Relaxed structures: R3m NiS(10-11) on Pcca BiGaO3(010)

2 cells of NiS(10-11) on 1 of BiGaO3(010), with [01-1-1] along [100]; the film is strained by +1.3% and −4.7% in the plane and +1.9% along its normal. The learned potential PET-MAD placed the film on the substrate, for up to three pairs of terminations. DFT then relaxed up to 6 Å on each side of the interface, with the rest of the substrate held and the rest of the film rigid, and the same atoms of each slab alone.

The interface (16 Bi, 16 Ga, 24 Ni, 48 O and 24 S atoms), relaxed in r2SCAN+rVV10:
128
Lattice="5.4134 0 0 0 9.8779 0 0 0 46.08" pbc="T T F"
Bi 4.072 3.825 6.66
Bi 4.05 8.764 6.663
O 4.756 5.623 7.35
O 3.365 0.683 7.353
O 2.163 4.088 7.357
O 0.546 9.03 7.357
O 5.036 2.805 8.308
O 3.084 7.744 8.308
Ga 1.305 3.537 8.846
Ga 1.401 8.476 8.848
Ga 3.898 1.407 8.921
Ga 4.221 6.343 8.921
O 2.5 2.376 9.681
O 0.205 7.316 9.68
O 4.879 0.551 10.224
O 0.538 4.495 10.241
O 3.241 5.491 10.227
O 2.169 9.433 10.242
Bi 4.071 3.86 11.441
Bi 4.05 8.799 11.438
Bi 1.331 1.16 11.454
Bi 1.375 6.098 11.453
O 3.219 0.504 12.635
O 2.194 4.435 12.635
O 4.901 5.443 12.635
O 0.512 9.374 12.635
O 0 2.47 13.302
O 2.707 7.408 13.302
Ga 4.06 1.39 14.019
Ga 1.353 3.549 14.019
Ga 4.06 6.329 14.019
Ga 1.353 8.488 14.019
O 2.707 2.47 14.737
O 0 7.408 14.737
O 4.901 0.504 15.404
O 0.512 4.435 15.404
O 3.219 5.443 15.404
O 2.194 9.374 15.404
Bi 1.353 1.125 16.591
Bi 4.06 3.814 16.591
Bi 1.353 6.064 16.591
Bi 4.06 8.753 16.591
O 3.219 0.504 17.778
O 2.194 4.435 17.778
O 4.901 5.443 17.778
O 0.512 9.374 17.778
O 0 2.47 18.445
O 2.707 7.408 18.445
Ga 4.06 1.39 19.163
Ga 1.353 3.549 19.163
Ga 4.06 6.329 19.163
Ga 1.353 8.488 19.163
O 2.707 2.47 19.88
O 0 7.408 19.88
O 4.901 0.504 20.547
O 0.512 4.435 20.547
O 3.219 5.443 20.547
O 2.194 9.374 20.547
Bi 1.364 1.08 21.734
Bi 4.04 3.79 21.733
Bi 4.091 8.716 21.719
Bi 1.348 6.016 21.752
O 0.534 9.338 22.95
O 3.214 0.407 22.959
O 2.19 4.41 22.965
O 4.906 5.348 23
O 5.209 2.544 23.497
O 2.937 7.457 23.498
Ga 1.161 3.565 24.235
Ga 1.566 8.487 24.217
Ga 3.993 1.402 24.316
Ga 4.162 6.366 24.38
O 2.333 2.182 24.857
O 0.424 7.12 24.861
O 4.846 0.848 25.806
O 0.679 4.327 25.793
O 2.123 9.236 25.771
O 3.374 5.996 25.986
Bi 1.351 1.109 26.455
Bi 1.368 6.104 26.543
S 5.217 8.75 28.422
S 2.603 3.787 28.552
Ni 4.254 6.875 28.731
Ni 1.577 1.943 28.951
Ni 4.853 0.536 29.813
Ni 1.471 9.155 29.762
Ni 4.207 4.22 29.945
Ni 2.168 5.486 29.884
S 2.808 7.508 30.122
S 0.083 5.893 30.158
S 2.796 0.862 30.311
S 0.077 2.532 30.314
S 0.131 9.189 31.547
S 2.786 4.25 31.608
Ni 4.465 7.26 31.746
Ni 1.766 2.318 31.852
Ni 5.166 1.157 32.744
Ni 4.53 4.83 32.787
Ni 2.443 6.097 32.772
Ni 1.85 9.776 32.768
S 3.106 1.525 33.441
S 0.405 3.124 33.448
S 0.379 6.485 33.377
S 3.143 8.075 33.365
S 0.5 0.053 34.539
S 3.207 4.992 34.539
Ni 2.179 3.105 34.857
Ni 4.886 8.044 34.857
Ni 0.168 2.03 35.734
Ni 2.875 6.969 35.734
Ni 2.298 0.755 35.756
Ni 5.005 5.694 35.756
S 3.533 2.426 36.462
S 0.905 3.995 36.455
S 0.827 7.365 36.462
S 3.612 8.934 36.455
S 0.931 0.916 37.608
S 3.638 5.855 37.608
Ni 2.635 3.95 37.996
Ni 5.342 8.889 37.996
Ni 2.874 1.483 38.425
Ni 0.441 2.937 38.428
Ni 0.167 6.422 38.425
Ni 3.148 7.876 38.428
S 1.063 4.721 39.404
S 3.77 9.66 39.404
S 3.981 2.94 39.486
S 1.274 7.879 39.486

The strained slab of R3m NiS(10-11) alone (24 Ni and 24 S atoms), relaxed in r2SCAN+rVV10:
48
Lattice="5.4134 0 0 0 9.8779 0 0 0 24" pbc="T T F"
S 2.564 3.792 6.476
S 5.271 8.731 6.476
Ni 1.618 1.995 7.078
Ni 4.325 6.935 7.078
Ni 4.872 0.536 7.812
Ni 4.204 4.21 7.848
Ni 2.166 5.475 7.812
Ni 1.497 9.149 7.848
S 2.829 0.86 8.352
S 0.054 2.538 8.355
S 0.123 5.798 8.352
S 2.761 7.477 8.355
S 2.871 4.37 9.595
S 0.164 9.309 9.595
Ni 1.838 2.448 9.853
Ni 4.545 7.387 9.853
Ni 1.933 0.054 10.747
Ni 5.238 1.329 10.734
Ni 4.64 4.993 10.747
Ni 2.531 6.268 10.734
S 3.193 1.68 11.444
S 0.496 3.293 11.445
S 0.486 6.619 11.444
S 3.203 8.232 11.445
S 0.614 0.251 12.529
S 3.321 5.19 12.529
Ni 2.293 3.303 12.847
Ni 5 8.242 12.847
Ni 2.412 0.953 13.746
Ni 0.282 2.228 13.725
Ni 5.119 5.892 13.746
Ni 2.989 7.167 13.725
S 1.02 4.193 14.445
S 3.726 9.132 14.445
S 3.648 2.624 14.453
S 0.941 7.563 14.453
S 1.046 1.114 15.599
S 3.752 6.053 15.599
Ni 2.75 4.147 15.987
Ni 0.043 9.086 15.987
Ni 2.988 1.681 16.415
Ni 0.556 3.135 16.418
Ni 0.281 6.62 16.415
Ni 3.262 8.074 16.418
S 1.177 4.919 17.394
S 3.884 9.858 17.394
S 4.095 3.138 17.476
S 1.388 8.077 17.476
